Relaxed structures from a DFT study of these cases:
- an O vacancy with added H and F near the interface of amorphous SiO2 on amorphous InGaZnO4 (model 2)
- an O vacancy near the interface of amorphous SiO2 on amorphous InGaZnO4 (model 2)

They can include metastable forms and reference structures, such as a clean host or a free molecule. Learned potentials proposed many of the starting structures, and made any amorphous part.

A periodic cell (FGa20HIn20O149Si35Zn20), relaxed in HSE06:
246
Lattice="11 0 0 0 11 0 0 0 26.7144" pbc="T T T"
O 6.944 1.415 0.103
In 8.347 5.692 0.056
In 10.995 9.048 0.077
O 3.529 9.071 0.113
Zn 9.01 1.154 0.201
O 7.226 3.904 0.532
Zn 10.706 3.518 0.624
O 6.744 6.882 0.747
Zn 5.873 0.115 0.924
O 6.803 9.447 0.908
O 9.743 10.561 0.98
Ga 2.549 10.537 1.11
Zn 2.681 7.579 1.217
O 9.778 7.866 1.346
O 9.491 2.396 1.743
Zn 2.335 2.584 1.737
O 3.985 6.278 1.71
O 4.235 0.028 1.8
O 1.469 9.183 1.808
O 0.98 4.08 2.033
O 9.061 5.332 2.06
O 1.637 0.867 2.158
Zn 10.723 6.55 2.339
In 8.505 9.244 2.264
Zn 10.555 0.759 2.43
In 7.901 3.432 2.596
In 5.747 6.669 2.597
O 1.509 6.844 2.936
O 3.519 3.362 2.972
In 2.869 5.282 3.203
O 6.604 2.028 3.391
O 7.477 7.65 3.455
Ga 4.563 10.279 3.482
O 8.93 10.824 3.534
O 6.764 5.081 3.641
Ga 1.643 8.599 3.635
O 3.538 8.774 3.73
In 0.091 3.636 3.843
Ga 8.502 5.989 3.804
O 6.358 10.202 3.777
Zn 4.803 2.413 4.024
O 0.154 1.656 4.224
Zn 1.91 0.833 4.269
Ga 7.361 0.674 4.424
O 9.154 4.058 4.377
O 4.45 6.277 4.423
O 10.084 6.7 4.408
O 3.86 0.637 4.513
O 0.924 10.017 4.616
Zn 10.088 0.112 5.143
O 1.551 4.666 5.088
Zn 6.888 8.692 5.12
Ga 5.742 5.154 5.326
Ga 3.719 7.73 5.464
O 1.79 7.793 5.543
O 8.619 1.344 5.648
O 4.565 3.676 5.59
O 5.032 9.021 5.977
Ga 2.774 3.643 6.143
In 0.253 6.362 6.112
O 6.639 6.727 6.133
O 8.313 9.572 6.11
O 6.166 0.969 6.259
O 2.346 1.837 6.273
In 9.015 3.244 6.39
O 7.05 4.225 6.4
In 4.312 0.072 6.53
Ga 1.1 9.499 6.465
O 0.003 10.992 6.915
O 3.95 6.702 7.045
O 9.552 5.313 7.083
Zn 7.855 0.387 7.29
Zn 6.159 2.697 7.276
Ga 7.74 5.795 7.313
O 2.699 9.893 7.275
Ga 0.885 1.512 7.408
O 10.861 3.028 7.381
O 10.877 8.344 7.448
Zn 5.558 7.746 7.497
Ga 9.053 8.842 7.583
O 2.81 4.137 7.899
O 8.046 2.279 8.134
O 1.048 6.109 8.17
O 8.224 7.39 8.333
Ga 2.951 5.971 8.374
O 4.405 0.62 8.604
Zn 10.925 4.539 8.602
O 8.37 10.117 8.791
Zn 3.319 2.53 8.892
O 5.392 3.077 9.003
O 1.64 1.48 9.087
O 7.169 5.268 9.053
O 5.426 8.75 9.055
Ga 0.645 7.826 9.234
In 3.55 9.703 9.181
O 2.55 7.75 9.565
Ga 8.596 2.7 9.815
O 4.14 5.763 9.825
Ga 8.689 6.189 9.811
Ga 5.636 4.665 9.905
Zn 9.812 10.581 10.043
O 9.481 4.394 10.127
O 0.472 9.568 10.069
O 9.951 1.514 10.185
O 10.307 7.074 10.234
In 7.024 8.979 10.301
In 5.284 1.36 10.408
Ga 0.68 1.991 10.541
O 3.704 2.644 10.87
O 1.044 3.784 10.912
O 7.346 2.151 11.101
O 3.465 10.545 11.068
Ga 3.667 7.066 11.162
O 7.858 7.15 11.163
O 6.083 10.647 11.295
O 8.705 9.744 11.538
Ga 2.739 3.889 11.711
O 5.928 4.753 11.723
In 1.553 10.098 11.756
Zn 10.579 4.676 11.92
O 5.272 7.865 11.873
O 0.907 1.087 12.113
In 9.649 7.949 12.233
O 2.981 5.662 12.276
O 2.684 8.246 12.311
In 7.604 0.401 12.449
Zn 6.896 3.389 12.668
In 6.679 6.421 12.745
O 10.77 6.312 12.84
In 4.372 9.629 12.76
Zn 1.439 7.057 13.234
O 0.292 9.044 13.321
O 6.169 1.834 13.496
O 2.594 3.41 13.486
O 8.07 4.713 13.531
O 10.328 3.438 13.614
O 8.173 7.567 13.809
O 2.415 10.488 13.801
O 8.945 0.698 13.871
In 0.944 2.096 13.896
O 5.59 10.471 14.166
In 3.438 5.085 14.305
O 5.275 6.191 14.359
Si 1.119 9.853 14.494
Si 9.151 4.06 14.57
Si 5.603 0.975 14.756
O 0.136 0.051 15.008
O 4.152 1.509 15.249
O 2.188 6.514 15.179
Si 9.499 10.969 15.163
Si 8.184 8.077 15.341
O 8.952 9.479 15.348
O 8.274 2.997 15.427
O 4.069 8.238 15.532
O 9.828 4.966 15.749
Si 5.312 7.202 15.655
O 1.624 2.377 15.755
O 6.623 8.084 15.777
O 1.46 8.927 15.765
O 6.582 1.121 16.052
Si 2.583 7.823 16.074
Si 3.147 2.365 16.153
O 3.809 3.952 16.175
O 9.163 0.774 16.516
Si 7.958 1.842 16.502
O 8.905 7.213 16.477
O 5.053 6.15 16.853
Si 9.35 5.789 17.06
Si 4.583 4.729 17.425
O 3.186 1.933 17.701
O 2.725 7.757 17.683
O 8.119 5.07 17.828
O 5.817 3.856 17.898
O 7.916 2.434 18.005
O 10.488 6.049 18.168
O 0.806 0.733 18.371
F 5.193 8.245 18.404
Si 7.322 3.842 18.5
O 3.583 4.971 18.642
Si 2.011 1.772 18.791
Si 3.699 8.21 18.905
O 1.381 3.187 19.235
O 9.893 9.729 19.227
O 3.449 9.683 19.453
Si 10.968 10.93 19.514
Si 10.876 6.409 19.705
H 1.165 7.078 19.679
O 2.812 1.155 20.056
O 7.298 3.939 20.106
O 3.526 7.147 20.097
Si 3.711 5.544 20.16
O 10.143 1.052 20.363
O 9.819 7.408 20.445
O 1.121 10.217 20.425
O 0.003 5.007 20.535
Si 2.676 10.617 20.513
Si 9.367 8.948 20.593
Si 1.226 3.952 20.655
O 5.172 5.301 20.745
O 2.569 4.802 21.006
O 7.781 9.006 20.965
Si 6.431 4.51 21.353
O 7.889 0.503 21.807
Si 9.513 0.534 21.768
O 1.051 2.826 21.794
O 9.939 9.928 21.81
O 3.221 10.513 22.002
O 5.837 3.294 22.233
O 7.306 5.516 22.232
Si 7.31 10.01 22.18
O 5.712 9.923 22.253
O 10.096 1.475 22.934
Si 4.467 10.625 23
Si 0.495 2.258 23.187
O 4.927 1.12 23.369
O 9.583 4.99 23.403
O 8.81 7.406 23.368
Si 8.231 5.892 23.503
Si 5.306 2.659 23.599
O 7.891 9.749 23.679
O 1.42 1.238 24.051
O 3.94 3.361 24.171
O 0.45 3.492 24.205
O 0.915 6.011 24.283
Si 8.885 8.666 24.381
O 3.993 9.909 24.353
Si 10.751 4.899 24.488
O 6.455 2.853 24.734
O 3.195 7.377 24.77
O 7.513 5.647 24.897
O 10.321 9.156 24.851
Si 2.047 6.396 25.372
Si 4.018 8.654 25.357
O 5.583 8.261 25.473
Si 1.216 1.293 25.671
Si 3.459 3.544 25.7
O 8.166 8.192 25.781
O 2.772 4.991 25.883
O 10.204 4.904 26.035
O 10.792 1.848 26.187
O 2.371 2.406 26.261
O 1.549 10.838 26.273
Si 6.349 2.885 26.354
Si 6.755 8.22 26.549
O 4.753 3.185 26.647
O 1.313 7.161 26.587
